Relaxed surfaces of AlP (P63mc)

Miller indices refer to the conventional cell with roughly a = 3.9 Å, c = 6.3 Å. A slab's termination, or an adsorbate's site, needn't be the most stable one. Unless it was free, the lattice is the bulk crystal's, which may come from another functional.

A (10-10) slab (10 Al and 10 P atoms), relaxed in r2SCAN+rVV10:
20
Lattice="3.8606 0 0 0 6.3416 0 0 0 28.4081" pbc="T T F"
P 1.93 2.456 6.778
Al 1.93 0.319 7.465
Al 0 3.06 7.982
P 0 5.492 8.073
P 0 2.347 10.278
Al 0 6.313 10.337
Al 1.93 3.114 11.403
P 1.93 5.498 11.428
P 1.93 2.335 13.641
Al 1.93 6.302 13.657
Al 0 3.131 14.751
P 0 5.505 14.767
P 0 2.327 16.98
Al 0 6.285 17.005
Al 1.93 3.143 18.071
P 1.93 5.518 18.13
P 1.93 2.321 20.335
Al 1.93 6.231 20.426
Al 0 3.49 20.943
P 0 5.627 21.63

A (11-20) slab (14 Al and 14 P atoms), relaxed in r2SCAN+rVV10:
28
Lattice="6.3416 0 0 0 6.6868 0 0 0 25.5019" pbc="T T F"
P 5.556 2.128 6.801
P 2.385 4.559 6.801
Al 3.385 2.582 7.393
Al 0.214 4.105 7.393
Al 6.283 1.14 8.811
Al 3.112 5.547 8.811
P 2.337 1.109 8.883
P 5.508 5.577 8.883
Al 3.129 2.228 10.834
P 5.512 2.219 10.804
P 2.341 4.468 10.804
Al 6.3 4.459 10.834
P 2.33 1.107 12.751
Al 6.294 1.124 12.751
Al 3.124 5.563 12.751
P 5.501 5.579 12.751
Al 3.129 2.228 14.668
P 5.512 2.219 14.698
P 2.341 4.468 14.698
Al 6.3 4.459 14.668
P 2.337 1.109 16.619
P 5.508 5.577 16.619
Al 6.283 1.14 16.691
Al 3.112 5.547 16.691
Al 3.385 2.582 18.109
Al 0.214 4.105 18.109
P 5.556 2.128 18.7
P 2.385 4.559 18.7

A (21-30) slab (18 Al and 18 P atoms), relaxed in r2SCAN+rVV10:
36
Lattice="6.3416 0 0 0 10.2142 0 0 0 24.4507" pbc="T T F"
P 2.387 8.097 6.799
P 5.542 5.715 7.258
Al 0.231 7.75 7.474
Al 3.371 6.271 7.767
P 2.415 1.526 8.009
Al 3.047 9.542 8.552
P 5.475 9.476 8.637
Al 0.273 1.294 8.68
Al 6.279 5.108 9.406
P 2.33 5.076 9.492
Al 3.1 2.837 9.82
P 5.493 2.917 9.911
P 2.329 8.754 10.714
Al 6.286 8.744 10.79
P 5.492 6.543 11.151
Al 3.107 6.56 11.189
P 2.327 2.188 11.988
Al 6.285 2.202 12.046
Al 3.114 10.201 12.405
P 5.498 0.001 12.462
Al 6.277 5.843 13.262
P 2.321 5.86 13.3
P 5.5 3.649 13.737
Al 3.115 3.66 13.661
P 2.322 9.486 14.539
Al 6.271 9.566 14.631
Al 3.109 7.295 15.045
P 5.501 7.327 14.959
Al 3.444 0.895 15.771
P 2.304 2.927 15.814
Al 6.218 2.861 15.899
P 5.586 0.663 16.442
Al 0.201 6.132 16.684
Al 3.402 4.653 16.977
P 2.372 6.688 17.193
P 5.558 4.306 17.651

A (10-13) slab (28 Al and 28 P atoms), relaxed in r2SCAN+rVV10 with the first 24 atoms held:
56
Lattice="7.7212 0 0 1.9303 11.8668 0 0 0 25.1596" pbc="T T F"
Al 1.93 6.026 10.533
Al 5.791 6.026 10.533
P 3.861 10.122 10.755
P 7.721 10.122 10.755
Al 1.93 11.488 10.831
Al 5.791 11.488 10.831
P 1.93 3.717 11.053
P 5.791 3.717 11.053
Al 3.861 3.2 12.32
Al 7.721 3.2 12.32
P 1.93 7.296 12.542
P 5.791 7.296 12.542
Al 3.861 8.662 12.618
Al 7.721 8.662 12.618
P 3.861 0.891 12.84
P 7.721 0.891 12.84
Al 1.93 0.374 14.107
Al 5.791 0.374 14.107
P 3.861 4.47 14.328
P 7.721 4.47 14.328
Al 1.93 5.836 14.405
Al 5.791 5.836 14.405
P 3.861 9.932 14.626
P 7.721 9.932 14.626
P 1.936 3.832 7.018
P 5.785 3.816 7.037
P 1.969 9.193 7.306
P 5.752 9.193 7.305
Al 6.448 11.336 7.458
Al 8.994 11.336 7.458
Al 3.862 4.909 7.711
Al 7.719 4.891 7.695
Al 3.861 8.941 8.645
Al 7.721 8.873 8.596
P 3.843 1.117 8.987
P 7.739 1.117 8.986
Al 1.931 2.496 8.954
Al 5.791 2.482 8.986
P 3.861 6.603 9.307
P 7.721 6.581 9.302
Al 5.789 9.56 15.943
Al 1.932 9.423 15.98
P 5.792 1.597 16.071
P 1.928 1.765 16.166
Al 3.956 3.028 16.255
Al 7.625 3.03 16.252
P 5.79 7.238 16.336
P 1.93 6.998 16.524
Al 3.998 6.066 17.176
Al 7.583 6.064 17.172
Al 7.73 11.596 17.437
Al 3.854 11.677 17.435
P 1.95 10.531 18.058
P 5.774 10.565 18.065
P 4.647 4.157 18.27
P 6.935 4.157 18.269
